Relaxed crystal structures

CdSb2O6 (P321), relaxed in r2SCAN+rVV10:
{"group": "P321", "cell": {"a": 8.903, "c": 4.838}, "sites": [["Cd", "3e", 0.3705, 0, 0], ["Sb", "1a", 0, 0, 0], ["Sb", "2d", "1/3", "2/3", 0.4975], ["Sb", "3f", 0.6972, 0, 0.5], ["O", "6g", 0.1032, 0.8946, 0.2391], ["O", "6g", 0.1216, 0.5971, 0.2782], ["O", "6g", 0.2169, 0.7701, 0.717]]}

HgSb2O6 (P-31m), relaxed in HSEsol:
{"group": "P-31m", "cell": {"a": 5.243, "c": 4.881}, "sites": [["Hg", "1a", 0, 0, 0], ["Sb", "2d", "1/3", "2/3", 0.5], ["O", "6k", 0.3696, 0, 0.2809]]}

CaCd3Sb4O14 (R-3m), relaxed in r2SCAN+rVV10:
{"group": "R-3m", "cell": {"a": 7.248, "c": 17.942}, "sites": [["Ca", "3a", 0, 0, 0], ["Cd", "9d", 0.5, 0, 0.5], ["Sb", "3b", 0, 0, 0.5], ["Sb", "9e", 0.5, 0, 0], ["O", "6c", 0, 0, 0.1296], ["O", "18h", 0.2014, 0.7986, 0.2262], ["O", "18h", 0.8007, 0.1993, 0.0231]]}

CdSb2O6 (P2), relaxed in r2SCAN+rVV10:
{"group": "P2", "cell": {"a": 5.155, "b": 8.963, "c": 4.735, "beta": 90.67}, "sites": [["Cd", "1a", 0, 0.03, 0], ["Cd", "1c", 0.5, 0.4711, 0], ["Sb", "1a", 0, 0.6782, 0], ["Sb", "1b", 0, 0.3578, 0.5], ["Sb", "1d", 0.5, 0.16, 0.5], ["Sb", "1d", 0.5, 0.8138, 0.5], ["O", "2e", 0.353, 0.9908, 0.286], ["O", "2e", 0.8107, 0.1983, 0.2702], ["O", "2e", 0.8171, 0.8237, 0.2385], ["O", "2e", 0.8634, 0.5119, 0.2414], ["O", "2e", 0.3195, 0.6698, 0.2515], ["O", "2e", 0.31, 0.3165, 0.2787]]}

CdSb2O6 (Pnma), relaxed in r2SCAN+rVV10:
{"group": "Pnma", "cell": {"a": 10.987, "b": 7.406, "c": 5.306}, "sites": [["Cd", "4c", 0.0415, 0.25, 0.5416], ["Sb", "8d", 0.1396, 0.9973, 0.0512], ["O", "8d", 0.9788, 0.0457, 0.232], ["O", "8d", 0.2112, 0.0657, 0.3763], ["O", "4c", 0.1464, 0.25, 0.9269], ["O", "4c", 0.1211, 0.75, 0.1796]]}
